Relaxed point defects in GeP (P63/mmc)

Each is one defect in a periodic cell, named by the atoms that it adds and removes. Nearby atoms may have rearranged, and its site needn't be the most stable one. Unless it was free, the lattice is the bulk crystal's, which may come from another functional.

One Ge vacancy (Ge27P28, charge -2), loosely relaxed in r2SCAN+rVV10:
55
Lattice="7.2291 6.2605 0 -1.8073 9.3908 0 0 0 15.6176" pbc="T T T"
P 3.647 4.2 1.605
P 1.831 7.322 1.563
P 3.62 10.429 1.593
P 5.463 13.57 1.597
P -0.196 10.591 1.95
P 0.015 3.897 1.985
P 5.677 7.469 1.978
Ge 1.791 5.241 2.645
Ge 0.028 8.386 2.649
Ge 5.449 5.249 2.655
Ge 3.628 8.341 2.658
Ge 1.805 11.493 2.659
Ge 5.431 11.483 2.655
Ge -0.01 2.135 3.89
Ge 1.789 5.238 5.145
Ge 5.446 5.251 5.135
Ge 3.63 8.341 5.135
Ge 0.024 8.387 5.143
Ge 1.804 11.488 5.143
Ge 5.434 11.482 5.138
P 0.016 3.892 5.807
P 5.678 7.469 5.812
P -0.198 10.589 5.849
P 3.646 4.2 6.186
P 1.829 7.321 6.222
P 3.625 10.427 6.2
P 5.459 13.571 6.193
P -0.023 2.074 9.372
P 1.778 5.2 9.407
P 5.4 5.21 9.407
P -0.021 8.342 9.409
P 3.598 8.331 9.407
P 1.78 11.463 9.406
P 5.405 11.463 9.407
Ge -0.011 4.144 10.474
Ge 3.605 4.159 10.472
Ge 1.799 7.286 10.472
Ge 5.423 7.294 10.473
Ge -0.019 10.426 10.472
Ge 3.606 10.418 10.472
Ge 5.415 13.549 10.473
Ge -0.01 4.145 12.948
Ge 3.606 4.159 12.949
Ge 1.798 7.288 12.946
Ge 5.422 7.296 12.947
Ge -0.018 10.426 12.947
Ge 3.607 10.418 12.949
Ge 5.416 13.55 12.948
P -0.023 2.074 14.047
P 1.779 5.202 14.012
P 5.4 5.212 14.013
P -0.02 8.343 14.013
P 3.597 8.332 14.014
P 1.781 11.463 14.015
P 5.405 11.464 14.014

One Ge vacancy (Ge27P28, charge -1, atomic moments summing to 0.5 μB), loosely relaxed in r2SCAN+rVV10:
55
Lattice="7.2291 6.2605 0 -1.8073 9.3908 0 0 0 15.6176" pbc="T T T"
P 3.651 4.221 1.6
P 1.826 7.311 1.551
P 3.607 10.432 1.595
P 5.47 13.576 1.587
P -0.184 10.598 1.937
P -0.006 3.877 1.996
P 5.679 7.5 1.983
Ge 1.796 5.233 2.657
Ge 5.464 5.253 2.663
Ge 3.612 8.344 2.667
Ge 0.037 8.385 2.65
Ge 1.814 11.511 2.659
Ge 5.41 11.487 2.667
Ge 0.06 2.051 3.889
Ge 1.797 5.23 5.135
Ge 5.463 5.256 5.128
Ge 3.609 8.344 5.131
Ge 0.036 8.385 5.141
Ge 1.815 11.511 5.135
Ge 5.409 11.486 5.131
P -0.006 3.876 5.796
P 5.678 7.503 5.81
P -0.184 10.598 5.852
P 3.653 4.221 6.194
P 1.822 7.308 6.242
P 3.606 10.432 6.201
P 5.468 13.578 6.205
P -0.024 2.072 9.385
P 1.777 5.199 9.414
P 5.399 5.208 9.411
P -0.021 8.341 9.412
P 3.596 8.33 9.413
P 1.78 11.462 9.409
P 5.402 11.461 9.413
Ge -0.013 4.143 10.475
Ge 3.603 4.156 10.472
Ge 1.797 7.285 10.473
Ge 5.42 7.291 10.474
Ge -0.018 10.423 10.474
Ge 3.603 10.416 10.472
Ge 5.414 13.548 10.472
Ge -0.013 4.144 12.944
Ge 3.604 4.158 12.948
Ge 1.797 7.284 12.946
Ge 5.421 7.293 12.943
Ge -0.019 10.424 12.945
Ge 3.605 10.419 12.948
Ge 5.413 13.549 12.948
P -0.024 2.073 14.035
P 1.776 5.198 14.007
P 5.399 5.211 14.008
P -0.022 8.341 14.006
P 3.596 8.331 14.004
P 1.778 11.463 14.01
P 5.404 11.462 14.009

One P vacancy (Ge28P27, charge +1), relaxed in r2SCAN+rVV10:
55
Lattice="7.2291 6.2605 0 -1.8073 9.3908 0 0 0 15.6176" pbc="T T T"
P 0.019 4.19 1.602
P 3.636 4.179 1.616
P 1.826 7.314 1.613
P 5.437 7.309 1.61
P 0.026 10.437 1.613
P 3.632 10.447 1.609
P 5.441 13.573 1.615
Ge 0.009 2.103 2.646
Ge 1.814 5.228 2.662
Ge 5.427 5.227 2.668
Ge 0.005 8.357 2.668
Ge 3.621 8.363 2.661
Ge 1.813 11.488 2.67
Ge 5.429 11.49 2.663
Ge 0.005 2.098 5.113
Ge 1.81 5.232 5.14
Ge 5.429 5.234 5.141
Ge 0.005 8.361 5.145
Ge 3.62 8.358 5.146
Ge 1.808 11.491 5.149
Ge 5.425 11.483 5.142
P 0.019 4.169 6.185
P 3.633 4.189 6.193
P 1.823 7.313 6.195
P 5.452 7.32 6.19
P 0.004 10.449 6.193
P 3.629 10.442 6.195
P 5.438 13.568 6.189
P 1.718 5.114 9.411
P 5.491 5.284 9.408
P 3.66 8.256 9.445
P -0.034 8.408 9.396
P 5.459 11.356 9.406
P 1.75 11.517 9.39
Ge 3.64 4.224 10.448
Ge 3.566 10.402 10.44
Ge 5.463 13.523 10.45
Ge -0.012 3.975 10.542
Ge 1.739 7.259 10.469
Ge -0.196 10.608 10.455
Ge 5.529 7.366 10.557
Ge 3.62 4.175 12.921
Ge 1.796 7.282 12.939
Ge 3.591 10.428 12.916
Ge -0.03 10.451 12.949
Ge 5.441 13.538 12.926
Ge -0.001 4.106 13.029
Ge 5.475 7.314 13.044
P 1.805 5.207 14.002
P 5.425 5.187 13.989
P 3.591 8.346 13.98
P -0.011 8.351 13.988
P 1.787 11.482 13.987
P 5.394 11.46 13.986
P 0.013 2.071 14.152

One P vacancy (Ge28P27, charge +3), loosely relaxed in r2SCAN+rVV10:
55
Lattice="7.2291 6.2605 0 -1.8073 9.3908 0 0 0 15.6176" pbc="T T T"
P 0.032 4.225 1.536
P 3.645 4.22 1.55
P 5.446 7.35 1.537
P 1.835 7.351 1.531
P 0.042 10.478 1.541
P 3.637 10.481 1.532
P 5.458 13.613 1.544
Ge 0.021 2.136 2.555
Ge 1.825 5.272 2.578
Ge 5.445 5.269 2.576
Ge 0.025 8.398 2.581
Ge 3.628 8.398 2.573
Ge 1.829 11.528 2.586
Ge 5.436 11.524 2.57
Ge 0.009 2.155 5.039
Ge 1.816 5.277 5.069
Ge 5.439 5.287 5.074
Ge 0.012 8.418 5.076
Ge 3.618 8.417 5.063
Ge 1.816 11.542 5.08
Ge 5.432 11.535 5.063
P 0.021 4.219 6.091
P 3.642 4.237 6.096
P 1.831 7.358 6.099
P 5.45 7.378 6.083
P 0.005 10.506 6.097
P 3.639 10.492 6.103
P 5.45 13.615 6.091
P 1.746 5.095 9.477
P 5.484 5.173 9.477
P 3.662 8.208 9.534
P -0.066 8.375 9.467
P 5.466 11.301 9.503
P 1.745 11.461 9.484
Ge 3.628 4.153 10.525
Ge 1.721 7.247 10.53
Ge 3.575 10.353 10.54
Ge -0.223 10.57 10.539
Ge 5.473 13.461 10.532
Ge 0.047 4.016 10.625
Ge 5.419 7.168 10.67
Ge 3.609 4.134 13.009
Ge 1.782 7.248 13.016
Ge 3.589 10.379 13.016
Ge 5.432 13.492 13.014
Ge -0.012 4.08 13.116
Ge -0.04 10.406 13.05
Ge 5.45 7.277 13.156
P 5.419 5.143 14.069
P 1.796 5.173 14.078
P -0.024 8.307 14.076
P 3.566 8.304 14.082
P 1.78 11.443 14.068
P 5.386 11.422 14.078
P 0.005 2.037 14.215

One P vacancy (Ge28P27, charge -1), loosely relaxed in r2SCAN+rVV10:
55
Lattice="7.2291 6.2605 0 -1.8073 9.3908 0 0 0 15.6176" pbc="T T T"
P 0.02 4.187 1.614
P 3.637 4.179 1.625
P 1.826 7.308 1.625
P 5.436 7.307 1.61
P 0.034 10.435 1.616
P 3.637 10.441 1.621
P 5.439 13.568 1.623
Ge 0.011 2.095 2.656
Ge 1.815 5.225 2.685
Ge 5.429 5.229 2.685
Ge 0.005 8.355 2.685
Ge 3.622 8.358 2.681
Ge 1.819 11.487 2.689
Ge 5.429 11.485 2.686
Ge 0.009 2.097 5.124
Ge 1.816 5.225 5.157
Ge 5.438 5.23 5.156
Ge 0.012 8.359 5.158
Ge 3.622 8.354 5.151
Ge 1.814 11.491 5.163
Ge 5.433 11.489 5.158
P 0.022 4.165 6.213
P 3.641 4.187 6.221
P 1.83 7.308 6.22
P 5.454 7.32 6.207
P 0.009 10.448 6.215
P 3.638 10.438 6.213
P 5.448 13.572 6.222
P 3.55 8.276 9.441
P 0.01 8.387 9.432
P 1.815 11.537 9.393
P 1.648 5.019 9.463
P 5.5 5.442 9.464
P 5.41 11.424 9.451
Ge -0.203 10.65 10.34
Ge 3.651 4.245 10.428
Ge 3.54 10.42 10.425
Ge 5.44 13.594 10.448
Ge -0.188 3.777 10.494
Ge 1.717 7.192 10.475
Ge 5.567 7.655 10.493
Ge 3.637 4.149 12.907
Ge 1.81 7.252 12.937
Ge 0.035 10.415 12.853
Ge 3.598 10.409 12.911
Ge 5.448 13.545 12.924
Ge -0.006 4.066 12.969
Ge 5.475 7.328 12.968
P 1.8 5.166 13.974
P 5.424 5.21 13.966
P 0.011 8.337 13.986
P 3.602 8.33 13.989
P 5.407 11.446 13.968
P 1.804 11.464 13.99
P 0.054 2.022 14.089

One P vacancy (Ge28P27, charge -3), relaxed in r2SCAN+rVV10:
55
Lattice="7.2291 6.2605 0 -1.8073 9.3908 0 0 0 15.6176" pbc="T T T"
P 0.023 4.193 1.581
P 3.639 4.179 1.596
P 1.832 7.305 1.598
P 5.438 7.316 1.589
P 0.034 10.438 1.587
P 3.633 10.436 1.587
P 5.445 13.572 1.582
Ge 0.013 2.103 2.636
Ge 1.814 5.222 2.67
Ge 5.433 5.229 2.659
Ge 0.011 8.353 2.657
Ge 3.622 8.359 2.671
Ge 1.82 11.488 2.667
Ge 5.429 11.486 2.657
Ge 0.009 2.106 5.119
Ge 5.432 5.231 5.147
Ge 0.01 8.363 5.141
Ge 5.432 11.489 5.148
Ge 1.813 5.232 5.157
Ge 3.626 8.362 5.159
Ge 1.813 11.496 5.154
P 0.021 4.172 6.224
P 3.636 4.189 6.226
P 1.822 7.32 6.225
P 5.462 7.319 6.215
P 0.01 10.45 6.207
P 3.635 10.451 6.223
P 5.448 13.578 6.215
P 1.737 5.154 9.508
P 5.404 5.301 9.488
P 3.609 8.293 9.478
P -0.003 8.367 9.479
P 1.767 11.45 9.47
P 5.448 11.448 9.509
Ge -0.026 3.781 10.404
Ge 5.683 7.517 10.41
Ge 3.597 10.41 10.442
Ge -0.285 10.614 10.363
Ge 3.625 4.166 10.464
Ge 1.777 7.266 10.488
Ge 5.412 13.569 10.453
Ge -0.007 4.122 12.904
Ge 3.616 4.153 12.948
Ge 5.427 7.308 12.923
Ge -0.015 10.426 12.88
Ge 3.603 10.418 12.936
Ge 5.422 13.553 12.937
Ge 1.805 7.281 12.958
P 1.789 5.189 14.005
P 5.411 5.206 14.014
P -0.016 8.342 14.007
P 3.586 8.347 14.027
P 1.783 11.456 14.01
P 5.404 11.46 13.998
P -0.006 2.068 14.059

One P vacancy (Ge28P27, charge -2, atomic moments summing to 0.6 μB), relaxed in r2SCAN+rVV10:
55
Lattice="7.2291 6.2605 0 -1.8073 9.3908 0 0 0 15.6176" pbc="T T T"
P 0.031 4.192 1.6
P 3.643 4.184 1.617
P 1.836 7.31 1.62
P 5.443 7.312 1.603
P 0.039 10.44 1.601
P 3.644 10.446 1.615
P 5.45 13.572 1.613
Ge 0.019 2.101 2.648
Ge 1.821 5.227 2.686
Ge 5.438 5.232 2.68
Ge 0.014 8.361 2.679
Ge 3.63 8.363 2.684
Ge 1.823 11.492 2.684
Ge 5.441 11.488 2.682
Ge 0.017 2.105 5.12
Ge 1.827 5.233 5.163
Ge 5.445 5.235 5.156
Ge 0.017 8.363 5.155
Ge 3.633 8.362 5.16
Ge 1.825 11.497 5.162
Ge 5.437 11.494 5.159
P 0.029 4.172 6.217
P 3.651 4.19 6.23
P 1.836 7.318 6.228
P 5.467 7.324 6.215
P 3.644 10.446 6.226
P 0.018 10.453 6.212
P 5.453 13.577 6.227
P 1.778 11.479 9.439
P 1.704 5.107 9.488
P 5.429 5.342 9.473
P 3.573 8.286 9.457
P -0.009 8.371 9.466
P 5.428 11.44 9.484
Ge -0.263 10.63 10.343
Ge -0.088 3.771 10.426
Ge 3.63 4.192 10.444
Ge 5.626 7.564 10.42
Ge 3.572 10.41 10.428
Ge 1.749 7.238 10.479
Ge 5.411 13.576 10.451
Ge -0.014 4.101 12.916
Ge 3.617 4.152 12.928
Ge 1.798 7.265 12.945
Ge 5.433 7.308 12.919
Ge -0.006 10.415 12.859
Ge 3.594 10.411 12.919
Ge 5.422 13.549 12.932
P 1.783 5.176 13.989
P 5.406 5.211 13.992
P -0.012 8.337 13.996
P 3.588 8.335 14.001
P 1.78 11.454 13.991
P 5.399 11.45 13.981
P 0.003 2.046 14.052

One interstitial Ge atom (Ge29P28, charge -2), loosely relaxed in r2SCAN+rVV10:
57
Lattice="7.2291 6.2605 0 -1.8073 9.3908 0 0 0 15.6176" pbc="T T T"
Ge 5.473 9.098 0.225
P 4.618 6.955 1.038
P 3.555 4.175 1.726
P 1.673 7.409 1.697
P 3.664 10.488 1.671
P 5.413 13.677 1.692
P 0.023 4.192 1.803
P -0.05 10.561 1.757
Ge 5.358 5.37 2.585
Ge 3.555 8.346 2.649
Ge 5.435 11.577 2.718
Ge -0.186 2.052 2.799
Ge 1.803 5.324 2.774
Ge -0.082 8.486 2.778
Ge 1.774 11.514 2.803
Ge 5.443 5.438 5.108
Ge 0.11 2.288 5.248
Ge 1.849 5.391 5.233
Ge 0.014 8.532 5.244
Ge 3.677 8.468 5.158
Ge 5.46 11.622 5.187
Ge 1.807 11.616 5.262
P 3.669 10.552 6.225
P 5.41 13.721 6.21
P 0.047 4.381 6.325
P 3.694 4.359 6.251
P 1.868 7.481 6.266
P 5.495 7.467 6.262
P 0.051 10.572 6.404
P 0.05 8.201 9.307
P 0.064 1.948 9.418
P 1.848 5.063 9.372
P 5.457 5.101 9.416
P 3.635 8.217 9.429
P 5.478 11.341 9.416
P 1.876 11.383 9.363
Ge 0.108 10.263 10.434
Ge 5.498 13.451 10.435
Ge 0.071 4.03 10.481
Ge 3.66 4.052 10.474
Ge 1.816 7.144 10.459
Ge 5.478 7.187 10.457
Ge 3.66 10.318 10.451
Ge 5.46 7.199 12.92
Ge 0.036 10.381 12.938
Ge 3.666 10.389 12.912
Ge 5.487 13.498 12.91
Ge 0.064 4.122 12.967
Ge 3.643 4.084 12.95
Ge 1.818 7.289 12.957
P 5.46 5.129 13.969
P 1.857 5.17 14.013
P -0.005 8.289 14.019
P 3.718 8.326 13.984
P 1.856 11.381 13.995
P 5.453 11.427 13.976
P -0.067 2.039 14.052

One interstitial P atom (Ge28P29, charge +1), loosely relaxed in r2SCAN+rVV10:
57
Lattice="7.2291 6.2605 0 -1.8073 9.3908 0 0 0 15.6176" pbc="T T T"
P 1.607 9.956 0.015
P 5.516 7.46 1.55
P 3.759 4.324 1.618
P 0.134 4.378 1.589
P 1.936 7.442 1.622
P 3.772 10.634 1.598
P 5.554 13.716 1.618
P 0.273 10.586 1.673
Ge 0.072 2.274 2.563
Ge 3.729 8.537 2.635
Ge 1.939 5.357 2.675
Ge 5.551 5.395 2.653
Ge 0.115 8.458 2.694
Ge 5.578 11.64 2.734
Ge 2.03 11.699 2.762
Ge 0.136 2.264 5.089
Ge 1.927 5.386 5.143
Ge 5.531 5.401 5.119
Ge 3.737 8.542 5.106
Ge 0.119 8.539 5.166
Ge 1.947 11.661 5.212
Ge 5.574 11.678 5.187
P 5.561 7.492 6.145
P 0.147 4.319 6.202
P 3.748 4.368 6.215
P 1.949 7.479 6.176
P 0.118 10.62 6.204
P 3.773 10.596 6.218
P 5.538 13.774 6.218
P -0.149 1.963 9.408
P -0.127 8.182 9.414
P 5.314 11.326 9.413
P 1.684 11.355 9.425
P 1.7 5.081 9.498
P 5.275 5.091 9.469
P 3.496 8.195 9.452
Ge -0.133 10.284 10.405
Ge 3.504 10.293 10.447
Ge -0.112 4.027 10.507
Ge 3.506 4.007 10.547
Ge 1.691 7.181 10.523
Ge 5.321 7.171 10.531
Ge 5.289 13.405 10.467
Ge -0.24 10.248 12.854
Ge 3.551 10.276 12.914
Ge 5.267 13.427 12.917
Ge -0.128 4.062 12.977
Ge 1.663 7.203 12.997
Ge 5.298 7.181 13.017
Ge 3.479 4.114 13.058
P 1.613 11.25 13.882
P -0.122 1.972 14.035
P -0.193 8.231 14.02
P 5.275 11.366 14.028
P 1.642 5.127 14.072
P 5.312 5.087 14.067
P 3.454 8.254 14.066

One interstitial P atom (Ge28P29, charge +3), loosely relaxed in r2SCAN+rVV10:
57
Lattice="7.2291 6.2605 0 -1.8073 9.3908 0 0 0 15.6176" pbc="T T T"
P 1.81 9.861 0.019
P 0.034 4.244 1.48
P 5.422 7.345 1.494
P 5.465 13.658 1.516
P 3.65 4.198 1.553
P 1.838 7.339 1.577
P 0.151 10.471 1.642
P 3.506 10.471 1.636
Ge -0.03 2.169 2.524
Ge 5.462 11.56 2.521
Ge 1.824 5.246 2.6
Ge 5.437 5.275 2.601
Ge 3.638 8.355 2.646
Ge 0.029 8.352 2.659
Ge 1.821 11.622 2.805
Ge 0.032 2.146 5.046
Ge 5.394 11.534 5.046
Ge 1.827 5.284 5.076
Ge 5.42 5.288 5.078
Ge 0.014 8.435 5.135
Ge 3.627 8.428 5.119
Ge 1.814 11.56 5.253
P 0.006 4.237 6.06
P 1.834 7.358 6.139
P 5.465 7.374 6.115
P 5.43 13.609 6.101
P 3.633 4.285 6.205
P -0.016 10.504 6.204
P 3.663 10.491 6.193
P 1.781 11.473 9.444
P -0.066 2.071 9.473
P 1.794 5.177 9.535
P -0.036 8.297 9.462
P 3.602 8.289 9.463
P 5.426 11.478 9.473
P 5.39 5.188 9.581
Ge -0.027 10.405 10.435
Ge 3.612 10.399 10.431
Ge 1.794 7.286 10.528
Ge -0.02 4.14 10.558
Ge 3.597 4.106 10.587
Ge 5.4 7.283 10.591
Ge 5.419 13.533 10.579
Ge -0.104 10.398 12.891
Ge 3.686 10.407 12.889
Ge -0.012 4.177 13.035
Ge 1.792 7.294 13
Ge 3.592 4.235 13.111
Ge 5.43 7.297 13.095
Ge 5.376 13.546 13.071
P 1.78 11.356 13.909
P 0.011 2.089 14.11
P 1.755 5.246 14.132
P -0.005 8.387 14.05
P 3.55 8.406 14.068
P 5.378 11.453 14.103
P 5.403 5.218 14.165

One interstitial P atom (Ge28P29, charge -1), relaxed in r2SCAN+rVV10:
57
Lattice="7.2291 6.2605 0 -1.8073 9.3908 0 0 0 15.6176" pbc="T T T"
P 2.68 10.709 0.184
P 0.66 10.661 1.27
P 0.184 4.254 1.718
P 3.759 4.35 1.743
P 1.972 7.428 1.704
P 5.556 7.516 1.72
P 5.574 13.779 1.675
P 3.766 10.609 2.145
Ge 0.177 8.684 2.568
Ge 0.275 2.088 2.733
Ge 5.544 5.431 2.738
Ge 1.918 5.374 2.774
Ge 5.719 11.696 2.772
Ge 3.742 8.404 2.865
Ge 1.878 11.746 2.925
Ge 0.061 8.604 5.087
Ge -0.02 2.301 5.208
Ge 1.83 5.399 5.249
Ge 5.463 5.415 5.21
Ge 5.517 11.688 5.233
Ge 3.665 8.483 5.315
Ge 1.778 11.667 5.366
P 5.519 13.801 6.203
P 0.046 4.362 6.347
P 3.669 4.397 6.324
P 1.789 7.504 6.269
P -0.03 10.589 6.323
P 3.694 10.627 6.259
P 5.486 7.45 6.357
P -0.159 1.946 9.286
P 5.313 5.03 9.343
P -0.148 8.12 9.337
P 3.473 8.159 9.329
P 1.668 11.32 9.347
P 5.304 11.323 9.347
P 1.673 5.069 9.36
Ge -0.17 10.24 10.302
Ge -0.115 4 10.413
Ge 3.495 4.017 10.402
Ge 1.685 7.145 10.435
Ge 5.308 7.127 10.379
Ge 3.506 10.252 10.359
Ge 5.293 13.379 10.455
Ge -0.251 10.241 12.742
Ge 3.478 10.232 12.811
Ge -0.164 4.025 12.894
Ge 3.449 4.04 12.872
Ge 1.668 7.147 12.909
Ge 5.251 7.13 12.851
Ge 5.262 13.382 12.93
P 1.582 11.263 13.735
P -0.173 1.911 13.903
P -0.17 8.219 13.923
P 1.642 5.058 13.965
P 5.245 5.062 13.954
P 3.468 8.196 13.959
P 5.21 11.285 13.986

One interstitial P atom (Ge28P29, charge -3), relaxed in r2SCAN+rVV10:
57
Lattice="7.2291 6.2605 0 -1.8073 9.3908 0 0 0 15.6176" pbc="T T T"
P 7.226 6.258 0
P 5.478 7.305 1.464
P -0.069 10.431 1.473
P 5.404 13.625 1.456
P -0.041 4.226 1.664
P 3.593 4.16 1.663
P 1.849 7.35 1.675
P 3.628 10.452 1.688
Ge -0.015 2.114 2.619
Ge 5.406 5.246 2.603
Ge -0.041 8.369 2.591
Ge 1.786 5.249 2.676
Ge 1.768 11.437 2.719
Ge 5.374 11.571 2.748
Ge 3.674 8.369 2.755
Ge -0.01 2.092 5.109
Ge 1.791 5.236 5.139
Ge 5.417 5.248 5.097
Ge -0.041 8.366 5.088
Ge 3.549 8.417 5.225
Ge 5.382 11.427 5.222
Ge 1.866 11.505 5.19
P 0.036 4.148 6.221
P 3.625 4.236 6.199
P 1.742 7.312 6.213
P 5.422 7.315 6.194
P 0.009 10.441 6.174
P 5.41 13.586 6.188
P 3.596 10.453 6.401
P 1.815 5.195 9.214
P 0.007 2.057 9.431
P 5.408 5.205 9.438
P -0.004 8.331 9.422
P 3.675 8.335 9.399
P 1.793 11.41 9.409
P 5.386 11.499 9.405
Ge 3.547 4.14 10.422
Ge 0.038 4.214 10.395
Ge 1.869 7.231 10.392
Ge 5.455 7.277 10.527
Ge 0.005 10.397 10.517
Ge 3.624 10.411 10.475
Ge 5.426 13.56 10.51
Ge 0.051 4.103 12.869
Ge 3.664 4.225 12.892
Ge 1.742 7.291 12.862
Ge 3.631 10.408 12.938
Ge 5.46 7.289 13.024
Ge 0.017 10.413 13.01
Ge 5.433 13.55 13
P 1.8 5.207 13.927
P 3.57 8.308 13.938
P 5.458 11.433 13.948
P 1.828 11.499 13.951
P 0.019 2.055 14.135
P 5.501 5.24 14.162
P -0.063 8.361 14.161

One interstitial P atom (Ge28P29, charge +2, atomic moments summing to 0.5 μB), loosely relaxed in r2SCAN+rVV10:
57
Lattice="7.2291 6.2605 0 -1.8073 9.3908 0 0 0 15.6176" pbc="T T T"
P 1.632 9.958 0.03
P 0.112 4.35 1.54
P 5.493 7.429 1.522
P 3.732 4.295 1.593
P 1.91 7.413 1.595
P 3.681 10.592 1.605
P 5.532 13.714 1.572
P 0.232 10.561 1.694
Ge 0.034 2.263 2.545
Ge 5.521 5.367 2.638
Ge 3.701 8.484 2.632
Ge 5.544 11.631 2.648
Ge 1.912 5.332 2.653
Ge 0.098 8.42 2.688
Ge 1.973 11.693 2.789
Ge 0.122 2.231 5.066
Ge 1.907 5.366 5.121
Ge 5.515 5.37 5.107
Ge 3.714 8.516 5.104
Ge 5.527 11.643 5.131
Ge 0.099 8.51 5.163
Ge 1.917 11.642 5.237
P 0.113 4.299 6.143
P 5.546 7.465 6.121
P 3.724 4.358 6.214
P 1.931 7.453 6.165
P 0.087 10.59 6.203
P 3.756 10.571 6.206
P 5.52 13.723 6.184
P -0.14 1.992 9.423
P -0.111 8.205 9.43
P 1.702 11.388 9.427
P 5.338 11.372 9.443
P 1.718 5.098 9.514
P 5.303 5.108 9.523
P 3.518 8.214 9.459
Ge -0.114 10.315 10.399
Ge 3.524 10.32 10.439
Ge -0.096 4.052 10.526
Ge 1.711 7.202 10.525
Ge 5.327 13.44 10.52
Ge 3.522 4.026 10.565
Ge 5.335 7.2 10.551
Ge -0.208 10.284 12.849
Ge 3.59 10.293 12.907
Ge -0.097 4.082 13
Ge 1.707 7.222 12.997
Ge 5.334 7.199 13.037
Ge 5.302 13.45 12.993
Ge 3.505 4.155 13.077
P 1.655 11.281 13.868
P -0.125 8.28 14.032
P -0.085 1.99 14.059
P 5.336 5.118 14.111
P 1.667 5.159 14.099
P 3.491 8.278 14.069
P 5.299 11.371 14.063

One interstitial P atom (Ge28P29, charge -2, atomic moments summing to 0.5 μB), relaxed in r2SCAN+rVV10:
57
Lattice="7.2291 6.2605 0 -1.8073 9.3908 0 0 0 15.6176" pbc="T T T"
P 5.419 15.647 -0.002
P 5.489 7.281 1.521
P -0.053 10.418 1.519
P 5.408 13.603 1.465
P -0.028 4.209 1.648
P 3.601 4.153 1.639
P 1.821 7.322 1.637
P 3.655 10.452 1.652
Ge 0 2.115 2.638
Ge 5.412 5.206 2.621
Ge -0.042 8.345 2.609
Ge 1.794 5.228 2.667
Ge 3.632 8.361 2.689
Ge 1.804 11.431 2.692
Ge 5.398 11.548 2.745
Ge 0.002 2.089 5.12
Ge 1.802 5.225 5.131
Ge 5.429 5.226 5.107
Ge -0.028 8.351 5.097
Ge 3.577 8.392 5.17
Ge 5.402 11.421 5.216
Ge 1.854 11.498 5.167
P 0.048 4.145 6.227
P 3.631 4.216 6.194
P 1.777 7.306 6.188
P 5.428 7.307 6.176
P 0.018 10.429 6.17
P 5.424 13.57 6.194
P 3.594 10.428 6.337
P 1.819 5.22 9.281
P -0.006 2.074 9.422
P 5.398 5.218 9.442
P -0.009 8.342 9.438
P 3.638 8.344 9.425
P 1.789 11.434 9.417
P 5.375 11.503 9.397
Ge 0.018 4.22 10.402
Ge 1.841 7.257 10.447
Ge 3.562 4.149 10.45
Ge 5.441 7.296 10.515
Ge -0.006 10.422 10.507
Ge 3.615 10.424 10.484
Ge 5.416 13.564 10.496
Ge 0.023 4.123 12.873
Ge 3.622 4.229 12.925
Ge 1.787 7.298 12.929
Ge 3.622 10.429 12.948
Ge 5.46 7.312 13.002
Ge 0.012 10.454 12.991
Ge 5.42 13.545 12.977
P 1.768 5.205 13.967
P 3.599 8.335 13.979
P 5.445 11.45 13.968
P 1.82 11.506 13.98
P 0.012 2.073 14.124
P 5.486 5.248 14.109
P -0.073 8.382 14.098

Ge in place of one P atom (Ge29P27, charge +1), relaxed in r2SCAN+rVV10:
56
Lattice="7.2291 6.2605 0 -1.8073 9.3908 0 0 0 15.6176" pbc="T T T"
P 0.016 4.231 1.711
P 3.633 4.223 1.744
P 5.435 7.348 1.714
P 1.826 7.353 1.734
P 0.028 10.476 1.71
P 3.632 10.486 1.739
P 5.439 13.617 1.737
Ge 0.011 2.141 2.74
Ge 1.806 5.27 2.782
Ge 5.428 5.278 2.789
Ge 0.006 8.406 2.784
Ge 3.625 8.399 2.783
Ge 1.806 11.53 2.789
Ge 5.431 11.533 2.785
Ge 0.015 2.138 5.207
Ge 1.817 5.266 5.255
Ge 5.44 5.268 5.265
Ge 0.015 8.399 5.259
Ge 3.626 8.397 5.258
Ge 1.819 11.529 5.264
Ge 5.427 11.52 5.258
P 0.024 4.198 6.299
P 3.639 4.224 6.309
P 1.833 7.346 6.31
P 5.471 7.366 6.307
P 0.005 10.493 6.306
P 3.635 10.475 6.311
P 5.45 13.604 6.307
Ge -0.025 2.014 9.156
P 5.348 5.13 9.328
P 1.814 5.186 9.329
P -0.012 8.245 9.325
P 3.551 8.301 9.309
P 1.823 11.385 9.316
P 5.395 11.476 9.312
Ge -0.013 4.154 10.283
Ge 5.357 7.224 10.295
Ge 0.023 10.339 10.303
Ge 3.582 4.064 10.36
Ge 1.802 7.244 10.378
Ge 3.643 10.374 10.355
Ge 5.389 13.536 10.363
Ge -0.008 4.106 12.786
Ge 3.616 4.095 12.837
Ge 1.809 7.238 12.84
Ge 5.413 7.237 12.798
Ge 0.004 10.358 12.8
Ge 3.619 10.366 12.823
Ge 5.418 13.499 12.835
P -0.013 2.024 13.82
P 1.783 5.141 13.855
P 5.406 5.167 13.867
P -0.016 8.29 13.877
P 3.606 8.287 13.876
P 1.793 11.401 13.873
P 5.412 11.411 13.869
